Relaxed point defects in WCu2S4 (P-42m)

Each is one defect in a periodic cell, named by the atoms that it adds and removes. Nearby atoms may have rearranged, and its site needn't be the most stable one. Unless it was free, the lattice is the bulk crystal's, which may come from another functional.

One interstitial H atom (Cu16HS32W8, charge +1), loosely relaxed in r2SCAN+rVV10:
57
Lattice="-10.7678 0 0 0 -10.7678 0 -5.3839 -5.3839 10.3744" pbc="T T T"
Cu -5.438 -8.078 0.003
Cu -8.113 -0.109 0.048
W -5.43 -0.005 0.006
S -4.119 -4.077 1.228
S -1.321 -1.246 1.201
S -4.122 -9.476 1.268
S -9.504 -9.386 1.267
S -1.346 -6.653 1.25
S -6.699 -6.65 1.291
S -9.519 -4.076 1.266
S -6.683 -1.342 1.299
H -10.245 -9.685 2.405
S -4.06 -12.06 3.848
S -11.963 -9.484 3.832
S -9.413 -12.07 3.893
S -6.643 -9.474 3.864
S -9.436 -6.671 3.88
S -4.077 -6.648 3.855
S -12.019 -4.097 3.856
S -6.653 -4.076 3.881
Cu -13.407 -10.783 5.115
W -5.333 -10.756 5.144
Cu -5.356 -8.064 5.143
Cu -13.435 -5.368 5.143
Cu -5.354 -13.444 5.161
W -10.708 -10.781 5.179
Cu -8.025 -10.754 5.185
Cu -10.719 -8.079 5.169
W -10.745 -5.388 5.159
Cu -8.048 -5.367 5.177
W -5.356 -5.367 5.161
Cu -10.747 -2.697 5.159
S -12.031 -12.054 6.437
S -4.022 -9.461 6.407
S -12.047 -6.683 6.431
S -4.057 -4.077 6.446
S -6.609 -12.03 6.463
S -9.441 -9.481 6.473
S -6.639 -6.669 6.452
S -9.472 -4.1 6.465
S -6.709 -14.846 8.994
S -12.098 -9.499 9.036
S -6.683 -9.473 9.03
S -14.883 -6.658 9.043
S -9.545 -6.643 9.04
S -12.16 -14.876 9.137
S -14.892 -12.065 9.079
S -9.524 -12.076 9.059
Cu -5.48 -13.445 10.335
W -10.802 -10.768 10.34
Cu -8.108 -10.751 10.31
W -5.414 -10.754 10.346
Cu -10.811 -8.081 10.308
Cu -5.4 -8.067 10.326
W -5.442 -5.377 10.265
Cu -8.127 -5.342 10.294
Cu -13.494 -10.761 10.369

One interstitial H atom (Cu16HS32W8, charge -1), loosely relaxed in r2SCAN+rVV10:
57
Lattice="-10.7678 0 0 0 -10.7678 0 -5.3839 -5.3839 10.3744" pbc="T T T"
Cu -5.394 -8.09 0.027
Cu -8.088 -5.374 0.021
W -5.394 -5.396 0.021
Cu -2.705 -5.386 0.009
W -0.013 -5.363 0.019
Cu -5.393 -2.705 0.012
Cu -10.766 -2.633 0
Cu -8.058 -0.043 0.004
W -5.37 -0.015 0.018
S -9.531 -9.521 1.281
S -4.08 -9.491 1.304
S -6.692 -6.682 1.308
S -1.302 -6.664 1.309
S -9.491 -4.072 1.305
S -4.102 -4.101 1.303
S -6.673 -1.301 1.311
S -1.243 -1.229 1.278
S -9.479 -12.051 3.892
S -4.094 -12.062 3.903
S -12.038 -9.486 3.879
S -6.668 -9.481 3.889
S -9.481 -6.67 3.89
S -4.096 -6.675 3.896
S -12.056 -4.094 3.897
S -6.686 -4.095 3.904
Cu -5.393 -13.459 5.196
W -10.763 -10.767 5.186
Cu -8.073 -10.764 5.183
W -5.38 -10.767 5.186
Cu -2.687 -10.758 5.174
Cu -10.768 -8.076 5.182
Cu -5.392 -8.076 5.191
W -10.769 -5.385 5.187
Cu -8.081 -5.396 5.201
W -5.386 -5.384 5.187
Cu -2.692 -5.383 5.188
Cu -10.767 -2.691 5.184
S -12.06 -12.053 6.475
S -6.672 -12.044 6.484
S -9.474 -9.474 6.478
S -4.089 -9.474 6.471
S -12.056 -6.676 6.476
S -6.67 -6.674 6.488
S -9.484 -4.095 6.482
S -4.103 -4.102 6.477
S -6.831 -14.778 9.007
S -14.782 -6.825 9.016
H -15.107 -15.091 9.105
S -12.035 -14.882 9.093
S -9.491 -12.069 9.104
S -14.88 -12.027 9.095
S -12.06 -9.492 9.096
S -6.69 -9.468 9.107
S -9.475 -6.694 9.106
W -5.321 -5.313 10.098
Cu -8.027 -16.136 10.361
Cu -5.431 -13.432 10.372

One interstitial H atom (Cu16HS32W8, atomic moments summing to 0.8 μB), loosely relaxed in r2SCAN+rVV10:
57
Lattice="-10.7678 0 0 0 -10.7678 0 -5.3839 -5.3839 10.3744" pbc="T T T"
Cu -5.424 -8.081 0.004
W -5.398 -0.006 0.006
S -9.525 -9.422 1.15
S -1.188 -1.143 1.248
S -4.107 -9.474 1.281
S -6.719 -6.669 1.279
S -1.343 -6.651 1.268
S -9.518 -4.075 1.275
S -4.134 -4.092 1.276
S -6.689 -1.309 1.293
H -10.074 -9.733 2.362
S -4.069 -12.05 3.86
S -9.454 -12.049 3.909
S -11.994 -9.493 3.893
S -6.658 -9.479 3.865
S -9.454 -6.681 3.875
S -4.072 -6.663 3.855
S -12.025 -4.095 3.862
S -6.657 -4.081 3.86
Cu -5.365 -8.068 5.143
W -5.365 -5.375 5.143
Cu -13.433 -10.78 5.163
W -10.735 -10.777 5.224
Cu -8.043 -10.752 5.189
W -5.355 -10.76 5.152
Cu -10.723 -8.08 5.194
Cu -13.439 -5.371 5.151
W -10.749 -5.389 5.16
Cu -8.056 -5.37 5.156
Cu -10.759 -2.698 5.175
Cu -5.365 -2.682 5.151
S -4.066 -9.465 6.434
S -12.044 -6.673 6.446
S -6.651 -6.666 6.434
S -4.079 -4.089 6.439
S -12.051 -12.073 6.475
S -6.629 -12.044 6.46
S -9.444 -9.479 6.504
S -9.467 -4.106 6.461
S -6.801 -14.79 8.938
S -14.815 -6.778 8.972
S -12.092 -14.883 9.092
S -9.519 -12.063 9.078
S -14.918 -12.033 9.063
S -12.088 -9.48 9.068
S -6.713 -9.453 9.071
S -9.499 -6.67 9.082
W -5.399 -5.356 10.062
Cu -5.528 -13.423 10.284
Cu -8.121 -10.749 10.348
Cu -13.461 -5.496 10.315
Cu -8.089 -16.127 10.351
Cu -13.503 -10.756 10.362
W -10.807 -10.769 10.364
W -5.428 -10.74 10.359
Cu -10.796 -8.077 10.356
Cu -5.41 -8.048 10.358
